Relaxed structures from a DFT study of gaseous HfCp(NH2)3; name: triamido(cyclopentadienyl)hafnium

They can include metastable forms and fragments. An ion may have rearranged or come apart. Learned potentials proposed many of the starting structures.

The neutral form of HfCp(NH2)3 (5 C, 11 H, 1 Hf and 3 N atoms, singlet), relaxed in ωB97X-D3(BJ):
20
pbc="F F F"
Hf 0.506 0.392 0.044
C -0.452 -1.911 -0.257
C -0.833 -1.461 1.034
C -1.739 -0.381 0.869
C -1.925 -0.173 -0.522
C -1.133 -1.117 -1.216
H 0.248 -2.718 -0.474
H -0.478 -1.862 1.984
H -2.202 0.195 1.671
H -2.552 0.593 -0.977
H -1.045 -1.204 -2.299
N 1.932 0.473 1.522
H 1.854 0.997 2.383
H 2.768 -0.095 1.561
N -0.179 2.329 0.14
H -1.118 2.688 0.064
H 0.463 3.113 0.159
N 1.729 0.062 -1.578
H 1.597 -0.538 -2.378
H 2.56 0.62 -1.729

The cation of HfCp(NH2)3 (5 C, 11 H, 1 Hf and 3 N atoms, charge +1, doublet), relaxed in ωB97X-D3(BJ):
20
pbc="F F F"
Hf 0.485 0.264 -0.167
C -0.513 -1.994 -0.392
C -0.713 -1.586 0.957
C -1.604 -0.481 0.953
C -1.936 -0.19 -0.397
C -1.268 -1.133 -1.227
H 0.111 -2.827 -0.722
H -0.281 -2.062 1.839
H -1.973 0.05 1.833
H -2.611 0.596 -0.739
H -1.33 -1.184 -2.315
N 1.531 0.735 1.614
H 1.131 0.797 2.547
H 2.477 1.107 1.655
N 0.125 2.341 0.048
H -0.597 2.77 0.622
H 0.754 3.078 -0.263
N 1.796 -0.051 -1.659
H 1.799 -0.76 -2.382
H 2.617 0.53 -1.806

The anion of HfCp(NH2)3 (5 C, 11 H, 1 Hf and 3 N atoms, charge -1, doublet), relaxed in ωB97X-D3(BJ):
20
pbc="F F F"
Hf 0.065 0.62 -0.038
C 0.324 -1.94 -0.522
C 0.118 -1.834 0.872
C -1.184 -1.318 1.086
C -1.79 -1.089 -0.182
C -0.85 -1.488 -1.174
H 1.244 -2.266 -1.008
H 0.852 -2.066 1.645
H -1.625 -1.074 2.053
H -2.805 -0.737 -0.358
H -0.989 -1.398 -2.252
N 0.465 1 2.029
H 0.993 1.823 2.292
H 0.479 0.35 2.802
N 0.367 2.728 -0.153
H 0.298 3.222 -1.033
H 0.049 3.345 0.583
N 1.057 0.699 -1.931
H 1.274 -0.058 -2.565
H 1.66 1.482 -2.149
